Crystal record: RbCa2TaO5 (Immm)

This crystal was modelled from RbBa2TaO5 (Immm; itself a constructed crystal) by replacing Ba by Ca.

The geometry is from r2SCAN (VASP, 520 eV cutoff) under symmetry constraints. Single-point runs followed with G0W0@HSE06 (VASP).

Computing times, on virtual CPUs of a shared AMD EPYC server
Method | k-points | One run
r2SCAN (VASP) | 7×7×7 | 4 min on 4 CPUs
TASK (VASP) | 7×7×7 | 6.8 min on 1 CPU
HSE06 (VASP) | 4×4×4 | 15 min on 16 CPUs
G0W0@HSE06 (VASP) | 3×3×3 | 32 min on 16 CPUs
evGW0@r2SCAN (VASP) | 3×3×3 | 8.5 min on 16 CPUs
One run is the wall time to compute the 9-atom cell from scratch, at fixed geometry with those k-points, plus any analysis of its bands, orbitals and charges, which differs between methods.

The G0W0@HSE06 gap is rough, as its basis and k-mesh aren't fully converged. For the thermal conductivity, force constants were fitted to randomly displaced supercells, with k-meshes of their own, for the phonons' Boltzmann equation with three-phonon, four-phonon and isotope scattering. The crystal is perfect, ordered and at its 0 K volume, and conduction and scattering by electrons are left out. With r2SCAN or PBEsol, half of about 90 measured crystals came within a fifth and nine in ten within a factor of 2, not counting the softest and most anharmonic, for which no value is given. Heat that tunnels between modes is added, by Wigner's formula. Where no program gave Born charges under r2SCAN, PBEsol's were used, which in eleven tests changed a value by up to 4%. Where vibrations are sensitive to thermal motion, as here, PBEsol has typically come out a sixth too low. A learned potential lacks long-range dipole forces, and is typically 10 to 25% from DFT.

The crystal is orthorhombic (Immm). Its primitive cell in POSCAR format:
RbCa2TaO5
1.0
-3.9882 0 0
0 6.0701 0
1.9941 -3.035 -5.4713
O Rb Ca Ta
5 1 2 1
Direct
0 0.5 0
0.6357 0.8548 0.2713
0.3643 0.1452 0.7287
0.6357 0.4165 0.2713
0.3643 0.5835 0.7287
0 0 0
0.2237 0.7237 0.4475
0.7763 0.2763 0.5525
0.5 0.5 0

Property | r2SCAN | G0W0@HSE06
Band gap (eV) | 3.68 | 5.64
Formation energy (eV/atom) | −3.061 | n/a
Volume per atom (Å³) | 14.72 | n/a
Mean lattice thermal conductivity at 300 K (W/(m K)) | 3.72 | n/a

In r2SCAN the gap is indirect; the valence edge is mainly O p; the conduction edge is mainly Ta d. The self-consistent evGW0@r2SCAN in the program VASP gives a band gap of 5.55 eV.

At 0 K, r2SCAN finds no imaginary vibration at the zone centre.